Relaxed structures from a DFT study of Cl on O's site in amorphous In-Ga-Zn oxide (In:Ga:Zn = 2:1:1)

They can include metastable forms and reference structures, such as a clean host or a free molecule. Learned potentials proposed many of the starting structures, and made any amorphous part.

A periodic cell (ClGa18In36O98Zn18, charge +1), relaxed in r2SCAN:
171
Lattice="13.0742 0 0 0 13.0742 0 0 0 13.0742" pbc="T T T"
Zn 1.508 5.011 0.048
O 0.917 3.068 0.104
O 8.477 6.023 0.164
In 3.372 9.306 0.176
O 3.057 0.454 0.585
In 6.204 1.856 0.593
Zn 7.675 4.352 0.586
O 9.329 9.883 0.58
O 11.072 1.728 0.698
O 0.151 6.411 0.691
O 5.744 7.402 0.698
Zn 2.711 2.45 0.779
O 8.217 2.429 0.762
Ga 10.655 8.692 0.838
O 2.886 7.428 0.931
O 12.92 12.381 0.891
Zn 1.777 12.144 0.989
O 2.88 4.428 1.31
In 4.372 5.93 1.297
O 12.237 9.4 1.535
O 6.885 11.035 1.53
In 12.574 2.881 1.678
O 6.069 4.468 1.699
O 11.209 4.499 1.827
O 10.308 12.398 1.801
Ga 11.801 6.202 1.881
Zn 8.527 6.857 1.918
In 5.873 9.151 1.897
O 4.029 10.241 1.931
Zn 1.33 7.404 2.009
In 9.389 1.177 2.092
O 10.415 7.392 2.132
Zn 8.775 11.134 2.062
O 5.442 1.389 2.393
O 7.537 8.284 2.721
In 3.692 0.32 2.753
O 2.309 1.933 2.791
In 12.133 12.397 2.806
O 2.123 12.045 2.912
O 0.599 3.985 3.192
O 1.548 8.88 3.209
Zn 9.937 4.328 3.269
O 8.387 5.412 3.304
O 8.063 0.119 3.383
O 12.614 1.337 3.36
In 2.715 3.977 3.364
O 12.821 6.758 3.4
Ga 6.103 4.69 3.521
O 4.231 5.395 3.513
Ga 3.25 9.506 3.464
O 9.789 2.462 3.62
O 4.668 8.342 3.637
In 12.563 9.023 3.648
O 9.202 10.5 3.857
In 6.526 1.256 4.22
Ga 7.973 9.2 4.198
O 12.933 11.101 4.169
Ga 1.209 1.79 4.441
Ga 12.977 5.142 4.448
O 4.669 0.198 4.655
O 6.393 3.276 4.677
Ga 1.633 11.662 4.717
O 11.249 4.58 4.863
O 6.338 5.986 4.874
In 11.257 2.153 4.985
Ga 8.136 6.188 4.964
O 3.312 10.663 4.965
O 6.724 10.293 5.143
O 2.774 2.845 5.169
In 4.482 6.947 5.161
In 8.384 11.914 5.17
O 8.615 7.899 5.317
O 1.803 0.304 5.408
Zn 5.203 11.585 5.361
O 11.549 9.065 5.495
O 1.311 5.374 5.575
Cl 10.828 12.72 5.566
O 0.045 2.602 5.708
O 2.718 7.977 5.889
O 7.096 0.214 6.013
Zn 3.644 1.215 6.015
Zn 2.8 4.304 6.428
O 8.4 5.082 6.406
O 1.081 10.958 6.517
In 6.279 4.06 6.663
O 4.391 5.362 6.652
Zn 1.425 6.941 6.659
In 12.148 10.652 6.654
O 10.207 2.432 6.796
In 10.368 4.565 6.777
In 9.923 8.568 6.809
In 3.433 9.623 6.878
O 8.809 10.519 6.914
O 4.98 2.343 7.125
O 5.177 8.197 7.067
In 6.751 9.634 7.294
O 5.12 11.094 7.279
O 10.502 6.604 7.398
Zn 6.492 1.045 7.63
In 0.205 2.838 7.763
O 3.313 0.309 7.931
In 1.498 12.381 7.984
O 7.647 2.654 8.087
O 2.154 3.589 8.145
O 8.258 8.136 8.148
O 0.157 0.876 8.208
O 11.856 4.315 8.172
Ga 9.32 1.829 8.297
Zn 8.416 6.186 8.272
O 0.554 6.671 8.269
O 11.641 8.898 8.272
O 6.617 5.31 8.388
In 4.984 6.555 8.414
O 11.321 11.685 8.414
Zn 9.363 11.496 8.486
Ga 11.87 7.008 8.554
O 2.897 10.603 8.593
O 8.662 0.154 8.829
Ga 4.388 12.002 8.814
In 3.743 2.248 8.892
O 5.672 0.278 9.26
O 3.167 6.232 9.306
O 6.605 9.861 9.436
In 1.389 5.159 9.473
In 11.946 0.265 9.679
O 10.611 2.117 9.667
O 9.109 4.997 9.678
O 0.528 11.588 9.714
Ga 8.182 8.967 9.842
O 5.084 3.47 9.913
In 7.28 3.821 9.861
Ga 11.375 3.988 9.982
O 9.606 10.167 10.037
In 11.902 10.171 9.955
O 0.174 3.562 10.128
O 11.683 6.223 10.237
In 7.323 0.2 10.542
O 5.345 7.322 10.455
O 2.665 1.726 10.635
In 2.04 10.42 10.6
O 3.805 11.785 10.631
Zn 5.222 9.334 10.683
Ga 3.414 6.859 11.031
O 8.276 7.617 11.037
O 0.273 9.092 11.044
O 7.832 2.133 11.061
O 3.243 8.726 11.178
Zn 0.911 2.237 11.368
O 1.557 6.059 11.422
O 12.642 0.866 11.484
In 9.78 6.115 11.48
Ga 4.877 4.012 11.631
O 7.593 11.482 11.551
In 3.886 0.476 11.745
O 10.643 4.101 11.701
O 6.673 4.611 11.829
In 12.893 7.215 11.76
O 11.631 11.171 11.867
O 9.937 0.133 11.951
In 9.728 2.247 11.993
In 6.664 6.76 12.043
In 9.547 11.091 12.005
O 4.092 5.556 12.189
O 10.963 7.67 12.406
O 5.882 0.129 12.466
O 5.305 9.952 12.53
O 4.506 2.566 12.701
Ga 11.644 0.077 12.831
O 1.825 10.659 12.787
Ga 6.339 11.415 12.91
Zn 12.966 10.381 13.065

A periodic cell (ClGa18In36O98Zn18, charge +1), relaxed in HSE06:
171
Lattice="13.0742 0 0 0 13.0742 0 0 0 13.0742" pbc="T T T"
Zn 1.506 5.02 0.047
Zn 12.967 10.396 0.005
O 0.915 3.075 0.12
In 3.39 9.303 0.15
O 8.466 6.003 0.161
O 3.049 0.452 0.581
In 6.196 1.791 0.586
Zn 7.635 4.34 0.588
O 9.381 9.903 0.559
O 11.077 1.737 0.698
O 0.159 6.43 0.686
O 5.734 7.413 0.673
O 8.188 2.402 0.758
Zn 2.716 2.457 0.783
Ga 10.672 8.68 0.82
O 2.899 7.441 0.922
O 12.916 12.377 0.897
Zn 1.786 12.127 0.994
O 2.877 4.45 1.319
In 4.369 5.939 1.285
O 12.261 9.361 1.53
O 6.894 11.004 1.5
In 12.572 2.89 1.685
O 6.06 4.526 1.727
O 11.243 4.513 1.841
O 10.291 12.42 1.831
Ga 11.814 6.221 1.878
Zn 8.532 6.842 1.926
In 5.875 9.134 1.902
O 4.045 10.197 1.912
Zn 1.332 7.443 1.983
Zn 8.787 11.107 2.048
In 9.377 1.187 2.102
O 10.414 7.388 2.107
O 5.446 1.374 2.393
O 7.536 8.287 2.724
In 3.686 0.341 2.765
O 2.327 1.95 2.783
In 12.115 12.431 2.802
O 2.186 12.013 2.902
O 0.604 3.963 3.227
O 1.562 8.868 3.237
O 12.618 1.35 3.349
Zn 9.969 4.339 3.285
O 8.421 5.42 3.326
O 8.057 0.158 3.406
In 2.713 3.989 3.354
O 12.812 6.765 3.406
Ga 6.061 4.698 3.543
O 4.21 5.41 3.525
Ga 3.258 9.525 3.465
O 9.832 2.466 3.601
O 4.673 8.362 3.667
In 12.586 9.048 3.652
O 9.165 10.507 3.859
O 12.952 11.121 4.104
In 6.513 1.262 4.227
Ga 7.955 9.197 4.21
Ga 1.198 1.823 4.424
Ga 12.973 5.156 4.446
O 4.67 0.21 4.657
O 6.372 3.28 4.688
Ga 1.629 11.681 4.705
O 11.261 4.576 4.883
O 6.335 5.992 4.875
In 11.249 2.144 5
Ga 8.133 6.183 4.972
O 3.298 10.663 4.984
O 2.757 2.873 5.156
In 4.483 6.956 5.166
O 6.724 10.29 5.169
In 8.374 11.918 5.165
O 1.821 0.33 5.348
O 8.613 7.896 5.316
Zn 5.208 11.605 5.388
O 11.552 9.106 5.489
O 1.274 5.384 5.605
Cl 10.823 12.705 5.552
O 0.027 2.565 5.724
O 2.743 7.972 5.938
O 7.072 0.193 6.007
Zn 3.621 1.231 6.002
Zn 2.782 4.319 6.426
O 8.407 5.094 6.422
O 1.027 11.033 6.504
O 4.385 5.371 6.643
In 6.252 4.057 6.668
Zn 1.412 6.953 6.667
In 12.13 10.653 6.695
O 10.18 2.44 6.786
In 10.373 4.57 6.78
In 9.93 8.554 6.791
In 3.471 9.62 6.881
O 8.818 10.51 6.913
O 4.962 2.35 7.134
O 5.197 8.199 7.093
In 6.766 9.635 7.306
O 5.122 11.084 7.298
O 10.537 6.606 7.377
Zn 6.485 1.05 7.623
In 0.21 2.831 7.759
O 3.293 0.316 7.935
In 1.494 12.373 8.009
O 7.643 2.649 8.098
O 2.143 3.591 8.147
O 8.283 8.127 8.146
O 0.184 0.886 8.248
O 11.844 4.278 8.18
Ga 9.317 1.827 8.296
Zn 8.383 6.175 8.265
O 0.549 6.675 8.286
O 11.636 8.91 8.269
O 6.583 5.289 8.378
In 4.973 6.549 8.409
O 11.326 11.699 8.433
Zn 9.368 11.491 8.487
Ga 11.867 7.018 8.562
O 2.88 10.597 8.57
O 8.66 0.152 8.823
Ga 4.366 12.011 8.807
In 3.732 2.255 8.895
O 5.672 0.259 9.246
O 3.173 6.209 9.31
O 6.636 9.843 9.436
In 1.386 5.167 9.47
In 11.951 0.271 9.685
O 10.623 2.097 9.654
O 9.053 5.017 9.696
O 0.532 11.564 9.712
Ga 8.21 8.951 9.839
O 5.088 3.437 9.933
In 7.266 3.813 9.863
Ga 11.396 3.961 9.989
O 9.616 10.163 10.044
In 11.911 10.169 9.959
O 0.186 3.578 10.14
O 11.667 6.219 10.232
In 7.312 0.203 10.513
O 5.347 7.294 10.455
In 2.036 10.397 10.59
O 3.754 11.804 10.607
O 2.692 1.749 10.651
Zn 5.239 9.296 10.665
O 7.842 2.117 11.048
Ga 3.414 6.845 11.029
O 0.275 9.063 11.007
O 8.275 7.619 11.051
O 3.245 8.712 11.16
Zn 0.923 2.248 11.373
O 1.547 6.06 11.411
O 12.681 0.851 11.475
In 9.768 6.1 11.477
Ga 4.874 3.997 11.642
O 7.627 11.532 11.563
O 10.617 4.078 11.675
In 12.886 7.207 11.745
In 3.86 0.458 11.75
O 6.66 4.607 11.829
O 9.99 0.139 11.942
O 11.645 11.153 11.854
In 9.716 2.232 11.993
In 6.672 6.748 12.041
In 9.572 11.109 11.99
O 4.074 5.537 12.185
O 10.966 7.637 12.403
O 5.851 0.105 12.451
O 5.295 9.968 12.485
O 4.522 2.565 12.729
Ga 11.676 0.108 12.829
O 1.829 10.638 12.781
Ga 6.348 11.399 12.888

A periodic cell (ClGa18In36O98Zn18, charge -1), relaxed in r2SCAN:
171
Lattice="13.0742 0 0 0 13.0742 0 0 0 13.0742" pbc="T T T"
O 0.95 3.061 0.105
O 8.512 6.021 0.193
In 3.374 9.374 0.223
O 0.172 6.35 0.512
O 3.044 0.461 0.606
In 6.193 1.888 0.629
Zn 7.693 4.365 0.61
O 9.357 9.871 0.577
O 11.039 1.704 0.71
O 8.213 2.436 0.784
Zn 2.72 2.481 0.849
O 5.853 7.34 0.79
O 2.995 7.407 0.754
Ga 10.686 8.678 0.804
Zn 1.725 12.194 1.009
O 12.893 12.396 0.951
In 4.414 5.894 1.293
O 2.795 4.53 1.393
O 12.283 9.369 1.464
O 6.934 11.055 1.538
In 12.571 2.802 1.661
O 6.094 4.431 1.734
Ga 11.851 6.134 1.713
O 11.237 4.447 1.788
O 10.27 12.393 1.815
Zn 8.578 6.884 1.944
Zn 1.501 7.16 1.871
In 5.942 9.152 1.906
O 4.132 10.311 1.941
In 9.378 1.188 2.131
O 10.509 7.347 2.088
Zn 8.805 11.083 2.092
O 5.446 1.354 2.412
O 7.662 8.372 2.73
In 3.686 0.291 2.769
O 2.39 1.954 2.808
O 1.76 8.81 2.888
O 2.1 12.021 2.923
In 12.076 12.321 2.851
O 13.048 6.557 3.125
O 0.579 3.737 3.27
Zn 9.993 4.378 3.274
O 8.439 5.464 3.342
O 8.056 0.19 3.446
O 12.588 1.258 3.37
In 2.713 4.027 3.446
In 12.848 8.828 3.444
Ga 3.339 9.525 3.442
O 4.274 5.409 3.522
O 9.832 2.513 3.611
Ga 6.149 4.75 3.554
O 4.744 8.351 3.611
O 9.232 10.56 3.93
O 12.908 10.932 4.127
In 6.484 1.3 4.261
Ga 8.005 9.246 4.269
Ga 1.156 1.851 4.41
Ga 13.014 5.085 4.368
O 4.629 0.213 4.681
O 6.4 3.331 4.708
Ga 1.608 11.66 4.724
O 11.274 4.693 4.839
O 6.384 6.117 4.82
O 3.307 10.661 4.945
In 11.218 2.079 5.025
Ga 8.181 6.279 5
O 6.702 10.328 5.125
O 2.735 2.855 5.219
In 4.494 6.972 5.167
In 8.374 11.98 5.228
O 1.466 5.413 5.323
O 1.724 0.323 5.373
O 8.714 7.977 5.385
O 12.741 8.27 5.415
Zn 5.183 11.595 5.359
Cl 10.844 12.74 5.612
O 13.062 2.624 5.733
O 2.76 7.955 5.868
O 7.057 0.277 6.034
Zn 3.569 1.214 6.034
Zn 1.058 7.158 6.209
In 12.203 10.147 6.256
Zn 2.805 4.391 6.426
O 8.388 5.113 6.403
O 1.058 10.93 6.472
In 6.301 4.065 6.717
In 10.382 4.631 6.736
O 4.46 5.362 6.652
O 10.126 2.499 6.784
In 3.365 9.617 6.873
In 9.936 8.796 6.989
O 8.586 10.698 7.032
O 4.966 2.333 7.129
O 5.175 8.244 7.092
In 6.691 9.716 7.344
O 5.06 11.144 7.28
O 10.432 6.658 7.427
Zn 6.489 1.054 7.678
In 0.214 2.863 7.779
O 3.191 0.307 7.928
O 0.534 6.579 8.016
In 1.334 12.362 7.952
O 7.596 2.744 8.104
O 2.177 3.615 8.12
O 11.825 4.315 8.163
O 8.238 8.213 8.182
O 0.131 0.934 8.31
Ga 9.272 1.912 8.305
Zn 8.458 6.253 8.269
O 6.642 5.384 8.419
In 4.998 6.603 8.419
Ga 11.891 6.937 8.524
O 11.659 8.775 8.546
Zn 9.327 11.612 8.55
O 2.863 10.6 8.591
O 11.191 11.876 8.732
O 8.499 0.273 8.804
Ga 4.29 12.03 8.8
In 3.749 2.236 8.886
O 5.563 0.341 9.293
In 1.415 5.239 9.349
O 3.195 6.308 9.304
O 6.54 9.879 9.497
O 10.545 2.213 9.691
O 9.082 5.061 9.726
In 11.848 0.405 9.78
O 0.554 11.601 9.755
O 5.087 3.485 9.916
In 7.271 3.892 9.894
Ga 8.138 9.01 9.885
Ga 11.414 4.055 10.008
In 11.902 10.274 9.959
O 0.212 3.603 10.1
O 9.539 10.199 10.082
O 11.73 6.13 10.222
O 5.336 7.311 10.531
In 7.244 0.262 10.564
In 2.048 10.437 10.605
O 3.803 11.785 10.645
O 2.7 1.766 10.653
Zn 5.174 9.342 10.718
O 7.788 2.183 11.102
Ga 3.414 6.873 11.064
O 8.275 7.653 11.075
O 3.247 8.758 11.199
O 0.262 9.176 11.17
Zn 0.938 2.271 11.344
O 1.567 6.082 11.322
In 9.78 6.126 11.486
O 12.66 0.928 11.557
Ga 4.862 4 11.633
O 7.581 11.559 11.583
O 10.65 4.115 11.729
In 12.9 7.235 11.671
In 3.855 0.47 11.767
O 9.956 0.171 11.896
O 6.645 4.638 11.875
O 11.623 11.221 11.939
In 9.713 2.272 12.005
In 9.537 11.123 12.01
In 6.692 6.784 12.075
O 4.005 5.49 12.202
O 10.972 7.657 12.368
O 5.845 0.153 12.502
O 5.346 9.932 12.58
Ga 11.642 0.052 12.844
O 4.484 2.598 12.76
O 1.869 10.73 12.799
Ga 6.337 11.438 12.939
Zn 1.554 4.973 12.987
Zn 13.015 10.333 12.996

A periodic cell (ClGa18In36O98Zn18, charge -1), relaxed in HSE06:
171
Lattice="13.0742 0 0 0 13.0742 0 0 0 13.0742" pbc="T T T"
O 0.952 3.067 0.114
O 8.497 6.003 0.198
In 3.405 9.36 0.191
O 0.184 6.36 0.502
O 3.035 0.452 0.606
In 6.183 1.817 0.624
Zn 7.65 4.351 0.615
O 9.407 9.892 0.561
O 11.048 1.704 0.708
O 3.009 7.414 0.74
O 8.182 2.409 0.783
Zn 2.727 2.484 0.842
O 5.835 7.359 0.766
Ga 10.704 8.669 0.785
Zn 1.738 12.159 1.017
O 12.901 12.392 0.954
In 4.413 5.902 1.279
O 2.792 4.557 1.401
O 12.313 9.329 1.442
O 6.941 11.021 1.512
In 12.572 2.81 1.663
Ga 11.868 6.148 1.704
O 6.081 4.489 1.764
O 11.271 4.458 1.795
O 10.257 12.412 1.843
Zn 1.509 7.177 1.851
In 5.95 9.133 1.924
O 4.153 10.268 1.916
Zn 8.592 6.873 1.958
In 9.373 1.196 2.138
O 10.517 7.346 2.066
Zn 8.815 11.06 2.085
O 5.441 1.345 2.415
O 7.667 8.373 2.742
In 3.67 0.317 2.786
O 2.4 1.975 2.793
In 12.067 12.356 2.838
O 1.783 8.799 2.903
O 2.156 11.983 2.922
O 13.052 6.562 3.119
O 0.586 3.733 3.292
Zn 10.027 4.389 3.284
O 12.594 1.274 3.355
In 2.712 4.033 3.431
O 8.487 5.481 3.368
In 12.88 8.847 3.424
Ga 3.349 9.549 3.436
O 8.05 0.225 3.459
O 4.247 5.425 3.537
O 9.872 2.516 3.591
Ga 6.099 4.756 3.579
O 4.748 8.375 3.645
O 9.203 10.569 3.936
O 12.904 10.956 4.083
In 6.474 1.306 4.262
Ga 8.001 9.241 4.288
Ga 1.147 1.883 4.397
Ga 13.019 5.103 4.363
O 4.632 0.219 4.68
O 6.379 3.334 4.72
Ga 1.608 11.679 4.723
O 6.385 6.13 4.806
O 11.294 4.687 4.856
In 11.212 2.083 5.032
Ga 8.18 6.28 5.011
O 3.29 10.65 4.967
O 6.702 10.329 5.141
O 2.726 2.886 5.2
In 4.496 6.978 5.17
In 8.355 11.98 5.226
O 1.76 0.355 5.305
O 1.426 5.432 5.365
O 8.708 7.978 5.404
O 12.774 8.318 5.387
Zn 5.18 11.603 5.376
Cl 10.82 12.755 5.591
O 13.049 2.581 5.75
O 2.79 7.932 5.939
O 7.04 0.271 6.024
Zn 3.551 1.23 6.022
Zn 1.051 7.186 6.23
In 12.165 10.185 6.186
Zn 2.794 4.408 6.423
O 8.389 5.118 6.414
O 0.977 11.023 6.45
O 4.468 5.364 6.641
In 6.289 4.056 6.729
In 10.388 4.634 6.735
O 10.105 2.511 6.772
In 3.42 9.602 6.882
In 9.957 8.794 7
O 8.583 10.706 7.034
O 4.946 2.337 7.142
O 5.206 8.246 7.122
O 5.066 11.133 7.294
O 10.443 6.643 7.42
In 6.712 9.721 7.362
Zn 6.478 1.056 7.67
In 0.213 2.851 7.78
O 3.166 0.312 7.932
O 0.517 6.602 8.049
In 1.319 12.352 7.984
O 7.585 2.744 8.109
O 2.163 3.615 8.117
O 11.82 4.287 8.164
O 8.264 8.214 8.191
Ga 9.263 1.921 8.297
Zn 8.443 6.247 8.264
O 0.143 0.938 8.351
O 6.619 5.365 8.414
In 4.992 6.591 8.41
Ga 11.87 6.932 8.549
O 11.578 8.746 8.625
O 2.848 10.594 8.559
Zn 9.334 11.616 8.551
O 8.503 0.282 8.801
O 11.193 11.892 8.765
Ga 4.268 12.037 8.788
In 3.737 2.24 8.89
O 5.564 0.318 9.278
In 1.406 5.244 9.338
O 3.207 6.268 9.302
O 6.568 9.866 9.503
O 10.542 2.216 9.674
O 9.032 5.08 9.749
In 11.82 0.432 9.786
O 0.565 11.553 9.754
O 5.092 3.451 9.936
In 7.258 3.887 9.899
Ga 8.165 9.001 9.891
Ga 11.431 4.047 10.016
In 11.907 10.277 9.958
O 0.22 3.614 10.104
O 9.531 10.218 10.099
O 11.717 6.101 10.232
In 7.232 0.268 10.538
O 5.337 7.28 10.533
In 2.053 10.405 10.591
O 3.757 11.796 10.616
O 2.727 1.78 10.671
Zn 5.19 9.301 10.695
O 7.795 2.172 11.093
Ga 3.413 6.852 11.053
O 8.274 7.658 11.096
O 3.251 8.739 11.17
O 0.256 9.156 11.17
Zn 0.948 2.277 11.342
O 1.557 6.085 11.302
O 12.696 0.911 11.537
In 9.764 6.108 11.496
Ga 4.859 3.984 11.644
O 7.616 11.624 11.609
O 10.624 4.092 11.713
In 12.892 7.222 11.66
In 3.824 0.44 11.773
O 10.011 0.184 11.875
O 6.63 4.638 11.877
O 11.638 11.219 11.934
In 9.702 2.26 12.009
In 9.56 11.146 12.003
In 6.698 6.777 12.076
O 3.982 5.467 12.197
O 10.973 7.616 12.371
O 5.808 0.126 12.49
O 5.338 9.947 12.531
Ga 11.681 0.065 12.831
O 4.501 2.601 12.792
O 1.889 10.704 12.791
Ga 6.343 11.422 12.922
Zn 1.561 4.979 12.979
Zn 13.029 10.316 12.974
